Relaxed structures: Fm-3m LiBr(110) on Cc Cu2GeSe3(010)

2 cells of LiBr(110) on 1 of Cu2GeSe3(010), with [1-12] along [100]; the film is strained by +2.2% and +1.3% in the plane and −0.8% along its normal. The learned potential PET-MAD placed the film on the substrate, for up to three pairs of terminations. DFT then relaxed up to 6 Å on each side of the interface, with the rest of the substrate held and the rest of the film rigid, and the same atoms of each slab alone.

The interface (20 Br, 16 Cu, 8 Ge, 20 Li and 24 Se atoms), relaxed in r2SCAN+rVV10:
88
Lattice="6.7544 0 0 2.2289 6.4211 0 0 0 56" pbc="T T F"
Se 4.342 0.842 7.494
Se 2.066 3.983 7.588
Ge 4.053 3.005 8.259
Cu 8.474 6.187 8.386
Cu 3.401 0.118 9.588
Se 1.08 0.874 9.733
Cu 7.79 3.293 9.665
Se 5.524 4.112 9.696
Ge 6.646 0.155 11.634
Se 4.372 0.816 11.673
Cu 4.47 3.204 11.659
Se 2.186 4.075 11.658
Cu 3.364 0 13.671
Se 1.094 0.86 13.663
Ge 7.739 3.352 13.687
Se 5.472 4.036 13.661
Cu 6.667 0.034 15.577
Se 4.432 0.865 15.617
Cu 4.404 3.244 15.645
Se 2.169 4.075 15.605
Ge 3.247 0.141 17.534
Se 0.981 0.826 17.561
Cu 7.855 3.211 17.551
Se 5.585 4.07 17.559
Cu 6.741 0 19.562
Se 4.471 0.86 19.554
Ge 4.362 3.352 19.579
Se 2.095 4.036 19.553
Cu 3.29 0.034 21.469
Se 1.054 0.865 21.509
Cu 7.782 3.244 21.536
Se 5.546 4.075 21.496
Ge 6.624 0.141 23.426
Cu 4.478 3.211 23.442
Se 4.358 0.826 23.452
Se 2.208 4.07 23.451
Cu 3.345 0.004 25.441
Se 5.47 4.045 25.433
Se 1.085 0.867 25.452
Ge 7.734 3.364 25.466
Se 4.474 0.919 27.335
Cu 6.677 0.026 27.401
Cu 4.429 3.293 27.446
Se 2.165 4.06 27.386
Cu 7.504 3.073 29.005
Ge 5.455 6.418 29.079
Se 0.999 0.738 29.42
Se 5.402 4.079 29.47
Br 4.342 0.809 31.31
Li 6.549 2.383 31.55
Br 1.898 3.88 31.493
Li 3.905 5.327 31.492
Br 0.826 0.681 33.329
Li 3.007 2.329 33.256
Br 5.295 3.923 33.341
Li 7.554 5.451 33.251
Br 4.195 0.7 35.179
Li 6.427 2.297 35.233
Li 4.176 5.514 35.234
Br 1.921 3.902 35.253
Br 0.811 0.695 37.126
Li 3.057 2.3 37.126
Br 5.302 3.906 37.126
Li 7.548 5.511 37.126
Br 4.188 0.695 39.035
Li 6.434 2.3 39.035
Br 1.925 3.906 39.035
Li 4.171 5.511 39.035
Br 0.811 0.695 40.943
Li 3.057 2.3 40.943
Br 5.302 3.906 40.943
Li 7.548 5.511 40.943
Br 4.188 0.695 42.852
Li 6.434 2.3 42.852
Br 1.925 3.906 42.852
Li 4.171 5.511 42.852
Li 3.055 2.308 44.646
Li 7.547 5.519 44.646
Br 0.814 0.696 44.734
Br 5.306 3.907 44.734
Br 4.189 0.702 46.622
Br 1.926 3.912 46.622
Li 6.438 2.312 46.857
Li 4.175 5.522 46.857
Li 3.057 2.308 48.202
Li 7.548 5.519 48.202
Br 0.801 0.694 48.579
Br 5.293 3.905 48.579

The strained slab of Fm-3m LiBr(110) alone (20 Br and 20 Li atoms), relaxed in r2SCAN+rVV10:
40
Lattice="6.7544 0 0 2.2289 6.4211 0 0 0 30.24" pbc="T T F"
Br 4.146 0.66 6.526
Br 1.934 3.906 6.537
Li 6.603 2.412 6.928
Li 4.263 5.57 6.917
Li 3.072 2.278 8.256
Li 7.542 5.526 8.269
Br 0.797 0.692 8.491
Br 5.3 3.89 8.494
Br 4.185 0.684 10.376
Br 1.929 3.899 10.38
Li 6.45 2.3 10.464
Li 4.183 5.504 10.47
Br 0.809 0.689 12.261
Li 3.055 2.295 12.261
Br 5.301 3.9 12.261
Li 7.547 5.505 12.261
Br 4.186 0.689 14.169
Li 6.432 2.295 14.169
Br 1.924 3.9 14.169
Li 4.17 5.505 14.169
Br 0.809 0.689 16.078
Li 3.055 2.295 16.078
Br 5.301 3.9 16.078
Li 7.547 5.505 16.078
Br 4.186 0.689 17.986
Li 6.432 2.295 17.986
Br 1.924 3.9 17.986
Li 4.17 5.505 17.986
Li 3.053 2.302 19.781
Li 7.545 5.513 19.781
Br 0.812 0.69 19.868
Br 5.304 3.901 19.868
Br 4.188 0.696 21.757
Br 1.925 3.906 21.757
Li 6.436 2.306 21.991
Li 4.173 5.516 21.991
Li 3.055 2.302 23.337
Li 7.547 5.513 23.337
Br 0.8 0.688 23.714
Br 5.292 3.899 23.714
